Relaxed structures from a DFT study of N2H4 adsorbed on bare Si(100), with buckled dimers (p(2×2))

They can include metastable forms and reference structures, such as a clean host or a free molecule. Learned potentials proposed many of the starting structures, and made any amorphous part.

A slab (H20N2Si56), relaxed in r2SCAN+rVV10 with the first 32 atoms held:
78
Lattice="10.8715 0 0 0 10.8715 0 0 0 26" pbc="T T F"
H 0.814 0.797 5.007
H 6.227 0.815 5
H 1.92 1.904 5.007
H 7.338 1.927 5
H 3.515 3.532 5.007
H 8.969 3.509 5
H 4.622 4.638 5.007
H 10.08 4.62 5
H 6.25 6.233 5.007
H 0.791 6.251 5
H 7.356 7.339 5.007
H 1.903 7.362 5
H 3.533 8.945 5
H 8.951 8.968 5.007
H 4.644 10.056 5
H 10.057 10.074 5.007
Si 0 0 5.929
Si 5.436 0 5.929
Si 2.718 2.718 5.929
Si 8.154 2.718 5.929
Si 0 5.436 5.929
Si 5.436 5.436 5.929
Si 2.718 8.154 5.929
Si 8.154 8.154 5.929
Si 4.077 1.359 7.287
Si 9.513 1.359 7.287
Si 1.359 4.077 7.287
Si 6.795 4.077 7.287
Si 4.077 6.795 7.287
Si 9.513 6.795 7.287
Si 1.359 9.513 7.287
Si 6.795 9.513 7.287
Si 8.143 0.011 8.645
Si 5.48 2.673 8.644
Si 10.829 2.762 8.642
Si 2.704 5.447 8.644
Si 8.164 5.427 8.644
Si 0.044 8.11 8.644
Si 5.389 8.203 8.64
Si 2.73 10.86 8.644
Si 1.342 1.379 9.903
Si 4.095 4.058 9.9
Si 6.771 6.822 9.897
Si 9.529 9.49 9.905
Si 6.812 1.334 10.1
Si 9.496 4.096 10.095
Si 1.381 6.778 10.101
Si 4.058 9.535 10.101
Si 2.724 2.713 11.232
Si 5.433 5.437 11.212
Si 8.155 8.151 11.226
Si 0.004 10.869 11.225
Si 8.152 2.717 11.496
Si 0 5.439 11.504
Si 2.729 8.151 11.509
Si 5.441 10.863 11.516
Si 9.658 1.354 12.748
Si 6.654 4.114 12.708
Si 9.48 6.935 12.732
Si 4.088 1.509 12.776
Si 1.363 3.93 12.754
Si 4.245 6.798 12.762
Si 6.787 9.34 12.773
Si 1.224 9.52 12.761
Si 2.023 0.709 13.518
Si 3.427 4.744 13.479
Si 8.842 10.165 13.478
Si 7.558 6.026 13.743
Si 0.43 2.285 14.208
Si 5.017 3.189 14.185
Si 5.888 7.689 14.247
Si 10.421 8.594 14.175
H 8.886 4.776 15.445
N 8.083 5.405 15.503
H 7.328 4.839 15.897
H 9.194 6.946 16.102
N 8.416 6.416 16.506
H 7.623 7.062 16.476

A slab (H20N2Si56), relaxed in r2SCAN+rVV10 with the first 32 atoms held:
78
Lattice="10.8715 0 0 0 10.8715 0 0 0 26" pbc="T T F"
H 0.814 0.797 5.007
H 6.227 0.815 5
H 1.92 1.904 5.007
H 7.338 1.927 5
H 3.515 3.532 5.007
H 8.969 3.509 5
H 4.622 4.638 5.007
H 10.08 4.62 5
H 6.25 6.233 5.007
H 0.791 6.251 5
H 7.356 7.339 5.007
H 1.903 7.362 5
H 3.533 8.945 5
H 8.951 8.968 5.007
H 4.644 10.056 5
H 10.057 10.074 5.007
Si 0 0 5.929
Si 5.436 0 5.929
Si 2.718 2.718 5.929
Si 8.154 2.718 5.929
Si 0 5.436 5.929
Si 5.436 5.436 5.929
Si 2.718 8.154 5.929
Si 8.154 8.154 5.929
Si 4.077 1.359 7.287
Si 9.513 1.359 7.287
Si 1.359 4.077 7.287
Si 6.795 4.077 7.287
Si 4.077 6.795 7.287
Si 9.513 6.795 7.287
Si 1.359 9.513 7.287
Si 6.795 9.513 7.287
Si 8.142 0.012 8.644
Si 5.484 2.67 8.641
Si 10.828 2.763 8.643
Si 2.708 5.446 8.645
Si 8.167 5.426 8.644
Si 0.043 8.111 8.645
Si 5.391 8.198 8.642
Si 2.728 10.859 8.644
Si 1.342 1.382 9.902
Si 4.102 4.052 9.898
Si 6.772 6.812 9.901
Si 9.531 9.495 9.906
Si 6.817 1.337 10.102
Si 9.494 4.098 10.099
Si 1.378 6.776 10.098
Si 4.056 9.532 10.098
Si 10.866 0.01 11.229
Si 2.717 2.719 11.22
Si 5.436 5.437 11.219
Si 8.144 8.16 11.227
Si 5.429 0.003 11.506
Si 8.152 2.725 11.507
Si 0.004 5.434 11.507
Si 2.72 8.15 11.507
Si 1.4 3.936 12.733
Si 4.22 6.755 12.73
Si 9.502 6.943 12.75
Si 9.663 1.375 12.769
Si 4.085 1.522 12.759
Si 6.632 4.069 12.759
Si 6.78 9.363 12.768
Si 1.211 9.522 12.751
Si 2.029 0.713 13.478
Si 7.44 6.125 13.478
Si 8.834 10.191 13.5
Si 3.337 4.819 13.744
Si 0.467 2.293 14.196
Si 5.001 3.152 14.236
Si 5.861 7.689 14.196
Si 10.408 8.616 14.19
H 1.018 6.085 15.219
H 2.193 7.193 15.269
N 2.836 5.326 15.543
N 1.838 6.37 15.755
H 2.498 4.497 16.037
H 3.674 5.62 16.047

A slab (H20N2Si56), relaxed in r2SCAN+rVV10 with the first 32 atoms held:
78
Lattice="10.8715 0 0 0 10.8715 0 0 0 26" pbc="T T F"
H 0.814 0.797 5.007
H 6.227 0.815 5
H 1.92 1.904 5.007
H 7.338 1.927 5
H 3.515 3.532 5.007
H 8.969 3.509 5
H 4.622 4.638 5.007
H 10.08 4.62 5
H 6.25 6.233 5.007
H 0.791 6.251 5
H 7.356 7.339 5.007
H 1.903 7.362 5
H 3.533 8.945 5
H 8.951 8.968 5.007
H 4.644 10.056 5
H 10.057 10.074 5.007
Si 0 0 5.929
Si 5.436 0 5.929
Si 2.718 2.718 5.929
Si 8.154 2.718 5.929
Si 0 5.436 5.929
Si 5.436 5.436 5.929
Si 2.718 8.154 5.929
Si 8.154 8.154 5.929
Si 4.077 1.359 7.287
Si 9.513 1.359 7.287
Si 1.359 4.077 7.287
Si 6.795 4.077 7.287
Si 4.077 6.795 7.287
Si 9.513 6.795 7.287
Si 1.359 9.513 7.287
Si 6.795 9.513 7.287
Si 8.144 0.01 8.645
Si 5.478 2.675 8.645
Si 10.827 2.762 8.643
Si 2.706 5.446 8.644
Si 8.163 5.425 8.643
Si 0.048 8.105 8.64
Si 5.392 8.2 8.644
Si 2.733 10.862 8.643
Si 1.342 1.378 9.9
Si 4.091 4.055 9.908
Si 6.777 6.817 9.902
Si 9.534 9.483 9.896
Si 6.811 1.339 10.098
Si 9.492 4.1 10.097
Si 1.382 6.773 10.101
Si 4.06 9.538 10.1
Si 2.709 2.72 11.238
Si 5.427 5.443 11.225
Si 8.147 8.155 11.225
Si 0.005 10.869 11.207
Si 5.441 0 11.516
Si 8.153 2.716 11.5
Si 10.863 5.443 11.507
Si 2.716 8.164 11.503
Si 9.659 1.317 12.71
Si 6.645 4.088 12.748
Si 6.833 9.372 12.743
Si 4.073 1.508 12.768
Si 1.336 3.928 12.77
Si 4.227 6.814 12.762
Si 9.523 6.964 12.762
Si 1.198 9.509 12.756
Si 2.009 0.692 13.482
Si 3.39 4.766 13.491
Si 7.466 6.15 13.472
Si 8.783 10.249 13.725
Si 0.415 2.248 14.194
Si 4.962 3.198 14.195
Si 5.903 7.721 14.194
Si 10.442 8.596 14.244
H 7.234 1.478 14.687
N 7.125 0.849 15.48
N 8.284 10.86 15.5
H 9.116 0.432 15.904
H 8.055 10.039 16.06
H 7.118 1.424 16.318

A slab (H20N2Si56), relaxed in r2SCAN+rVV10 with the first 32 atoms held:
78
Lattice="10.8715 0 0 0 10.8715 0 0 0 26" pbc="T T F"
H 0.814 0.797 5.007
H 6.227 0.815 5
H 1.92 1.904 5.007
H 7.338 1.927 5
H 3.515 3.532 5.007
H 8.969 3.509 5
H 4.622 4.638 5.007
H 10.08 4.62 5
H 6.25 6.233 5.007
H 0.791 6.251 5
H 7.356 7.339 5.007
H 1.903 7.362 5
H 3.533 8.945 5
H 8.951 8.968 5.007
H 4.644 10.056 5
H 10.057 10.074 5.007
Si 0 0 5.929
Si 5.436 0 5.929
Si 2.718 2.718 5.929
Si 8.154 2.718 5.929
Si 0 5.436 5.929
Si 5.436 5.436 5.929
Si 2.718 8.154 5.929
Si 8.154 8.154 5.929
Si 4.077 1.359 7.287
Si 9.513 1.359 7.287
Si 1.359 4.077 7.287
Si 6.795 4.077 7.287
Si 4.077 6.795 7.287
Si 9.513 6.795 7.287
Si 1.359 9.513 7.287
Si 6.795 9.513 7.287
Si 8.146 0.008 8.645
Si 5.48 2.673 8.638
Si 10.836 2.76 8.645
Si 8.162 5.427 8.646
Si 2.701 5.452 8.642
Si 0.046 8.108 8.641
Si 5.394 8.19 8.645
Si 2.727 10.864 8.646
Si 1.351 1.387 9.921
Si 4.095 4.058 9.887
Si 6.767 6.803 9.921
Si 9.536 9.488 9.904
Si 6.814 1.339 10.093
Si 9.5 4.101 10.088
Si 1.375 6.78 10.103
Si 4.053 9.527 10.088
Si -0.001 0.001 11.234
Si 2.716 2.752 11.233
Si 5.4 5.439 11.23
Si 8.152 8.154 11.236
Si 8.164 2.717 11.486
Si 10.866 5.435 11.508
Si 2.721 8.161 11.506
Si 5.435 10.862 11.488
Si 4.052 1.47 12.735
Si 1.4 3.968 12.747
Si 6.691 4.109 12.728
Si 4.183 6.754 12.746
Si 9.656 1.363 12.761
Si 9.519 6.95 12.771
Si 6.788 9.369 12.763
Si 1.207 9.509 12.768
Si 1.978 0.715 13.477
Si 7.442 6.181 13.483
Si 8.848 10.176 13.495
Si 3.143 5.008 13.943
Si 4.86 3.314 14.003
Si 0.442 2.309 14.179
Si 5.841 7.712 14.179
Si 10.424 8.606 14.222
N 2.723 5.382 15.58
N 5.184 3.079 15.669
H 1.79 5.191 15.914
H 5.764 2.348 16.045
H 3.111 6.201 16.023
H 4.513 3.433 16.336
